Relaxed crystal structures

FeVO(PO4) (C2/c), relaxed in PBE+U:
{"group": "C2/c", "cell": {"a": 7.64, "b": 7.793, "c": 7.328, "beta": 121.84}, "sites": [["V", "4b", 0, 0.5, 0], ["Fe", "4c", 0.25, 0.25, 0], ["P", "4e", 0, 0.1275, 0.25], ["O", "4e", 0, 0.6082, 0.25], ["O", "8f", 0.0277, 0.2425, 0.0952], ["O", "8f", 0.8102, 0.0054, 0.1364]]}

FeVO(PO4) (P-1), relaxed in r2SCAN+U:
{"group": "P-1", "cell": {"a": 5.345, "b": 5.406, "c": 7.302, "alpha": 111.42, "beta": 110.45, "gamma": 90.42}, "sites": [["Fe", "1a", 0, 0, 0], ["Fe", "1d", 0.5, 0, 0], ["V", "1b", 0, 0, 0.5], ["V", "1g", 0, 0.5, 0.5], ["P", "2i", 0.3787, 0.626, 0.2459], ["O", "2i", 0.1008, 0.8629, 0.728], ["O", "2i", 0.2216, 0.7006, 0.3963], ["O", "2i", 0.3013, 0.3283, 0.1091], ["O", "2i", 0.3085, 0.3178, 0.6301], ["O", "2i", 0.3185, 0.8072, 0.1232]]}

FeVO(PO4) (P-1), relaxed in r2SCAN+U:
{"group": "P-1", "cell": {"a": 5.277, "b": 5.481, "c": 7.052, "alpha": 106.64, "beta": 106.33, "gamma": 99.02}, "sites": [["V", "1a", 0, 0, 0], ["V", "1b", 0, 0, 0.5], ["Fe", "2i", 0.7341, 0.3608, 0.2556], ["P", "2i", 0.3287, 0.6325, 0.2449], ["O", "2i", 0.3678, 0.2696, 0.6108], ["O", "2i", 0.1382, 0.6632, 0.3767], ["O", "2i", 0.31, 0.3366, 0.1378], ["O", "2i", 0.2631, 0.7662, 0.0812], ["O", "2i", 0.906, 0.0791, 0.2487]]}

FeVO(AsO4) (C2/c), relaxed in r2SCAN+U:
{"group": "C2/c", "cell": {"a": 7.784, "b": 7.911, "c": 7.317, "beta": 121.86}, "sites": [["V", "4b", 0, 0.5, 0], ["Fe", "4c", 0.25, 0.25, 0], ["As", "4e", 0, 0.1227, 0.25], ["O", "4e", 0, 0.6005, 0.25], ["O", "8f", 0.0154, 0.2432, 0.0706], ["O", "8f", 0.8015, 0.9879, 0.1445]]}
